Relaxed crystal structures

ScGaO (I4/mmm), relaxed in r2SCAN:
{"group": "I4/mmm", "cell": {"a": 3.768, "c": 14.524}, "sites": [["Sc", "4e", 0, 0, 0.1894], ["Ga", "2a", 0, 0, 0], ["Ga", "2b", 0, 0, 0.5], ["O", "4d", 0, 0.5, 0.25]]}

ScGaO (P4/nmm), relaxed in r2SCAN:
{"group": "P4/nmm", "origin": 2, "cell": {"a": 3.708, "c": 6.974}, "sites": [["Ga", "2a", 0.75, 0.25, 0], ["O", "2b", 0.75, 0.25, 0.5], ["Sc", "2c", 0.25, 0.25, 0.3645]]}

ScGaO (R-3m), relaxed in r2SCAN:
{"group": "R-3m", "cell": {"a": 3.419, "c": 27.883}, "sites": [["Sc", "6c", 0, 0, 0.3828], ["O", "6c", 0, 0, 0.3024], ["Ga", "6c", 0, 0, 0.1347]]}

ScGaO (P-3), relaxed in r2SCAN:
{"group": "P-3", "cell": {"a": 5.461, "c": 39.365}, "sites": [["Sc", "2d", "1/3", "2/3", 0.0085], ["Sc", "2d", "2/3", "1/3", 0.0673], ["Sc", "2c", 0, 0, 0.0505], ["Sc", "2c", 0, 0, 0.1261], ["Sc", "2d", "1/3", "2/3", 0.1101], ["Sc", "2d", "1/3", "2/3", 0.1864], ["Sc", "2d", "2/3", "1/3", 0.168], ["Sc", "2c", 0, 0, 0.2231], ["Sc", "2d", "2/3", "1/3", 0.2448], ["Sc", "2d", "1/3", "2/3", 0.3489], ["Sc", "2c", 0, 0, 0.4074], ["Sc", "2d", "2/3", "1/3", 0.4691], ["O", "6g", 0.3688, 0.3329, 0.0295], ["O", "6g", 0.2984, 0.0003, 0.0885], ["O", "6g", 0.0387, 0.6712, 0.1478], ["O", "6g", 0.957, 0.3324, 0.2058], ["Ga", "6g", 0.1904, 0.3442, 0.2833], ["Ga", "6g", 0.8316, 0.6639, 0.3414], ["Ga", "6g", 0.5003, -0.0002, 0.4078], ["Ga", "6g", 0.1672, 0.3341, 0.4693]]}

ScGaO (Pc), relaxed in r2SCAN:
{"group": "Pc", "cell": {"a": 32.643, "b": 5.496, "c": 5.653, "beta": 90.86}, "sites": [["O", "2a", 0.0234, 0.5997, 0.343], ["Sc", "2a", 0.0333, 0.7483, 0.7033], ["O", "2a", 0.0585, 0.0462, 0.4786], ["Sc", "2a", 0.082, 0.7497, 0.2558], ["O", "2a", 0.0933, 0.5965, 0.6146], ["O", "2a", 0.1404, 0.0962, 0.7979], ["Sc", "2a", 0.1505, 0.2548, 0.1599], ["O", "2a", 0.1758, 0.5471, 0.9354], ["Sc", "2a", 0.1982, 0.2375, 0.7126], ["O", "2a", 0.2101, 0.1132, 0.0754], ["O", "2a", 0.9765, 0.9021, 0.6618], ["Sc", "2a", 0.965, 0.7496, 0.3013], ["O", "2a", 0.9415, 0.4533, 0.5244], ["Sc", "2a", 0.9165, 0.755, 0.7499], ["O", "2a", 0.9063, 0.8967, 0.3878], ["O", "2a", 0.8597, 0.3942, 0.2155], ["Sc", "2a", 0.848, 0.2587, 0.8468], ["O", "2a", 0.8251, 0.9569, 0.0728], ["Sc", "2a", 0.7993, 0.2408, 0.2908], ["O", "2a", 0.7915, 0.4237, 0.9545], ["Sc", "2a", 0.2696, 0.7747, 0.6446], ["Ga", "2a", 0.2839, 0.2727, 0.6496], ["Ga", "2a", 0.339, -0.0004, 0.9061], ["Ga", "2a", 0.3403, 0.4988, 0.9065], ["Sc", "2a", 0.4043, 0.7531, 0.6642], ["Ga", "2a", 0.4068, 0.2519, 0.6646], ["Ga", "2a", 0.4686, -0.0007, 0.9216], ["Ga", "2a", 0.4684, 0.4994, 0.9206], ["Sc", "2a", 0.5323, 0.7484, 0.678], ["Ga", "2a", 0.5317, 0.2483, 0.6778], ["Ga", "2a", 0.5965, 0.0028, 0.9361], ["Ga", "2a", 0.5966, 0.5044, 0.9443], ["Sc", "2a", 0.6619, 0.7368, 0.7007], ["Ga", "2a", 0.6556, 0.2374, 0.6988], ["Ga", "2a", 0.7244, -0.0627, 1.0425], ["Ga", "2a", 0.7303, 0.4419, 0.9413]]}

ScGaO (P-1), relaxed in r2SCAN:
{"group": "P-1", "cell": {"a": 5.65, "b": 5.687, "c": 37.704, "alpha": 90.65, "beta": 89.86, "gamma": 58.09}, "sites": [["O", "2i", 0.5316, 0.2318, 0.0059], ["Sc", "2i", 0.8013, 0.8075, 0.0161], ["O", "2i", 0.9538, 0.3681, 0.0289], ["Sc", "2i", 0.5116, 0.5228, 0.0414], ["O", "2i", 0.0845, 0.7949, 0.0518], ["O", "2i", 0.5466, 0.8584, 0.0635], ["Sc", "2i", 0.1198, 0.1314, 0.074], ["O", "2i", 0.6777, 0.2858, 0.0863], ["Sc", "2i", 0.8305, 0.845, 0.0991], ["O", "2i", 0.1001, 0.4216, 0.1093], ["O", "2i", 0.1619, 0.8859, 0.1213], ["Sc", "2i", 0.4312, 0.461, 0.1308], ["O", "2i", 0.5859, 0.0251, 0.144], ["Sc", "2i", 0.1385, 0.1745, 0.1577], ["O", "2i", 0.7136, 0.4592, 0.1671], ["O", "2i", 0.1754, 0.5072, 0.1782], ["Sc", "2i", 0.7505, 0.799, 0.1889], ["O", "2i", 0.3295, 0.9296, 0.2015], ["Sc", "2i", 0.4712, 0.4747, 0.2118], ["O", "2i", 0.7858, 0.0803, 0.2172], ["Sc", "2i", 0.0962, 0.0644, 0.2479], ["Ga", "2i", 0.5607, 0.0908, 0.2814], ["Ga", "2i", 0.1581, 0.5812, 0.2764], ["Ga", "2i", 0.6719, 0.6059, 0.2735], ["Sc", "2i", 0.842, 0.8022, 0.3433], ["Ga", "2i", 0.3302, 0.8137, 0.3345], ["Ga", "2i", 0.8399, 0.2995, 0.3333], ["Ga", "2i", 0.3355, 0.3035, 0.3432], ["Sc", "2i", 0.5087, 0.4864, 0.4043], ["Ga", "2i", 1.0087, 0.4817, 0.4049], ["Ga", "2i", 0.5103, 0.9831, 0.4053], ["Ga", "2i", 1.0078, 0.9836, 0.4047], ["Sc", "2i", 0.1692, 0.1621, 0.4682], ["Ga", "2i", 0.6687, 0.1622, 0.4683], ["Ga", "2i", 0.1654, 0.6636, 0.4679], ["Ga", "2i", 0.6677, 0.6601, 0.4687]]}

ScGaO (R-3), relaxed in r2SCAN:
{"group": "R-3", "cell": {"a": 5.459, "c": 118.344}, "sites": [["Sc", "6c", "1/3", "2/3", 0.0028], ["Sc", "6c", "2/3", "1/3", 0.0224], ["Sc", "6c", 0, 0, 0.0168], ["Sc", "6c", 0, 0, 0.0419], ["Sc", "6c", "1/3", "2/3", 0.0366], ["Sc", "6c", "1/3", "2/3", 0.062], ["Sc", "6c", "2/3", "1/3", 0.056], ["Sc", "6c", 0, 0, 0.074], ["Sc", "6c", "2/3", "1/3", 0.0817], ["Sc", "6c", 0, 0, 0.1167], ["Sc", "6c", "1/3", "2/3", 0.1355], ["Sc", "6c", "2/3", "1/3", 0.1565], ["O", "18f", 0.3688, 0.3329, 0.0098], ["O", "18f", 0.2983, 0, 0.0295], ["O", "18f", 0.0381, 0.6712, 0.0492], ["O", "18f", 0.9589, 0.3357, 0.0686], ["Ga", "18f", 0.1808, 0.3305, 0.0945], ["Ga", "18f", 0.5026, 0.0066, 0.1136], ["Ga", "18f", 0.8342, 0.6672, 0.1362], ["Ga", "18f", 0.1661, 0.3319, 0.1564]]}

ScGaO (P21/c), relaxed in r2SCAN:
{"group": "P2_1/c", "cell": {"a": 33.585, "b": 5.47, "c": 5.622, "beta": 92.31}, "sites": [["Sc", "4e", 0.0332, 0.0028, 0.206], ["Sc", "4e", 0.0811, 0.5006, 0.2663], ["Sc", "4e", 0.1475, 0.0044, 0.1805], ["Sc", "4e", 0.1946, 0.5112, 0.241], ["Sc", "4e", 0.2635, 0.5242, 0.6851], ["Sc", "4e", 0.3954, 0.5038, 0.7239], ["Ga", "4e", 0.2783, 0.0229, 0.693], ["Ga", "4e", 0.3323, 0.7495, 0.9566], ["Ga", "4e", 0.3336, 0.2491, 0.9571], ["Ga", "4e", 0.4058, 0.0018, 0.7266], ["Ga", "4e", 0.462, 0.2499, 0.9904], ["Ga", "4e", 0.4623, 0.7499, 0.9901], ["O", "4e", 0.0228, 0.149, 0.8431], ["O", "4e", 0.0571, 0.7039, 0.9855], ["O", "4e", 0.0912, 0.1528, 0.1266], ["O", "4e", 0.1373, 0.6532, 0.3169], ["O", "4e", 0.1717, 0.2028, 0.4609], ["O", "4e", 0.2052, 0.6366, 0.606]]}

ScGa4 (I4/mmm), no spin, relaxed in r2SCAN:
{"group": "I4/mmm", "cell": {"a": 4.044, "c": 21.461}, "sites": [["Sc", "4e", 0, 0, 0.0916], ["Ga", "4e", 0, 0, 0.3994], ["Ga", "4c", 0, 0.5, 0], ["Ga", "8g", 0, 0.5, 0.1912]]}

ScGaO (Pc), relaxed in r2SCAN:
{"group": "Pc", "cell": {"a": 33.309, "b": 5.481, "c": 5.641, "beta": 92.36}, "sites": [["Sc", "2a", 0.0332, 0.7528, 0.206], ["Sc", "2a", 0.0812, 0.2502, 0.2662], ["Sc", "2a", 0.1482, 0.7537, 0.1806], ["Sc", "2a", 0.1957, 0.26, 0.2414], ["Sc", "2a", 0.2642, 0.2735, 0.6881], ["Sc", "2a", 0.9662, 0.747, 0.7939], ["Sc", "2a", 0.9182, 0.2494, 0.7337], ["Sc", "2a", 0.8512, 0.745, 0.8192], ["Sc", "2a", 0.804, 0.2377, 0.7587], ["Sc", "2a", 0.7343, 0.2252, 0.3164], ["Sc", "2a", 0.602, 0.2469, 0.2774], ["Sc", "2a", 0.4766, 0.2496, 0.2467], ["Ga", "2a", 0.2808, 0.772, 0.6967], ["Ga", "2a", 0.3335, 0.4982, 0.9588], ["Ga", "2a", 0.335, 0.9978, 0.9623], ["Ga", "2a", 0.4098, 0.5004, 0.9805], ["Ga", "2a", 0.4103, 0.0003, 0.9808], ["Ga", "2a", 0.4687, 0.7492, 0.2446], ["Ga", "2a", 0.5381, 0.4998, 0.0116], ["Ga", "2a", 0.5379, -0.0002, 0.012], ["Ga", "2a", 0.5974, 0.7483, 0.2761], ["Ga", "2a", 0.6658, 0.0005, 0.0449], ["Ga", "2a", 0.6646, 0.5011, 0.0447], ["Ga", "2a", 0.7204, 0.7277, 0.3091], ["O", "2a", 0.0227, 0.8993, 0.8434], ["O", "2a", 0.0572, 0.4537, 0.9854], ["O", "2a", 0.0914, 0.9028, 0.1267], ["O", "2a", 0.1379, 0.4024, 0.3164], ["O", "2a", 0.1724, 0.9529, 0.461], ["O", "2a", 0.2061, 0.3886, 0.6057], ["O", "2a", 0.9767, 0.6007, 0.1566], ["O", "2a", 0.9422, 0.0462, 0.0145], ["O", "2a", 0.908, 0.5967, 0.8736], ["O", "2a", 0.8616, 0.0963, 0.6829], ["O", "2a", 0.8269, 0.5474, 0.5388], ["O", "2a", 0.7932, 0.1141, 0.3937]]}

ScGaO (P-3), relaxed in r2SCAN:
{"group": "P-3", "cell": {"a": 5.478, "c": 39.959}, "sites": [["Sc", "2d", "1/3", "2/3", 0.0083], ["Sc", "2d", "2/3", "1/3", 0.0663], ["Sc", "2c", 0, 0, 0.0498], ["Sc", "2c", 0, 0, 0.1245], ["Sc", "2d", "1/3", "2/3", 0.1077], ["Sc", "2d", "1/3", "2/3", 0.1829], ["Sc", "2d", "2/3", "1/3", 0.1639], ["Sc", "2c", 0, 0, 0.2265], ["Sc", "2d", "2/3", "1/3", 0.2354], ["Sc", "2d", "2/3", "1/3", 0.3519], ["Sc", "2c", 0, 0, 0.4086], ["Sc", "2d", "1/3", "2/3", 0.4695], ["O", "6g", 0.3692, 0.3334, 0.029], ["O", "6g", 0.2976, 0.0009, 0.0871], ["O", "6g", 0.036, 0.6652, 0.1447], ["O", "6g", 0.9653, 0.3266, 0.2027], ["Ga", "6g", 0.8643, 0.6729, 0.2895], ["Ga", "6g", 0.1693, 0.3404, 0.3451], ["Ga", "6g", 0.5007, 0.0005, 0.4096], ["Ga", "6g", 0.8328, 0.6654, 0.4698]]}

ScGaO (P21/c), relaxed in r2SCAN:
{"group": "P2_1/c", "cell": {"a": 27.934, "b": 5.467, "c": 5.607, "beta": 93.43}, "sites": [["Sc", "4e", 0.0398, -0.0006, 0.3122], ["Sc", "4e", 0.0986, 0.5036, 0.2808], ["Sc", "4e", 0.1751, 0.0085, 0.4009], ["Sc", "4e", 0.2384, 0.5489, 0.3786], ["Sc", "4e", 0.4235, 0.5076, 0.4775], ["Ga", "4e", 0.2811, 0.046, 0.4257], ["Ga", "4e", 0.3391, 0.7514, 0.1947], ["Ga", "4e", 0.3472, 0.2474, 0.7032], ["Ga", "4e", 0.4272, 0.0041, 0.4784], ["Ga", "4e", 0.4996, 0.25, 0.7499], ["O", "4e", 0.0277, 0.6487, 0.1707], ["O", "4e", 0.0701, 0.2029, 0.047], ["O", "4e", 0.1085, 0.6479, 0.9235], ["O", "4e", 0.1682, 0.1447, 0.7605], ["O", "4e", 0.199, 0.707, 0.6342]]}

ScGaO (P2/c), no spin, relaxed in r2SCAN:
{"group": "P2/c", "cell": {"a": 35.936, "b": 5.471, "c": 5.625, "beta": 92.12}, "sites": [["O", "2e", 0, 0.5461, 0.25], ["Sc", "4g", 0.0224, 0.7512, 0.9809], ["O", "4g", 0.032, 0.0988, 0.1242], ["O", "4g", 0.0748, 0.398, 0.4582], ["Sc", "4g", 0.0843, 0.7489, 0.5979], ["O", "4g", 0.1078, 0.9526, 0.3298], ["Sc", "4g", 0.1297, 0.2534, 0.56], ["O", "4g", 0.1374, 0.3982, 0.2019], ["O", "4g", 0.1838, 0.8949, 0.0313], ["Sc", "4g", 0.189, 0.7585, 0.6715], ["O", "4g", 0.2073, 0.4562, 0.9018], ["Sc", "4g", 0.2379, 0.2988, 0.6418], ["Ga", "4g", 0.2713, 0.7955, 0.6855], ["Ga", "4g", 0.3163, 0.5019, 0.4472], ["Ga", "4g", 0.3226, 0.9977, 0.9553], ["Sc", "4g", 0.3821, 0.2576, 0.7219], ["Ga", "4g", 0.385, 0.7541, 0.7222], ["Ga", "4g", 0.441, -0.0001, 0.9856], ["Ga", "4g", 0.4413, 0.5002, 0.9854], ["Sc", "2f", 0.5, 0.7495, 0.25], ["Ga", "2f", 0.5, 0.2495, 0.25]]}
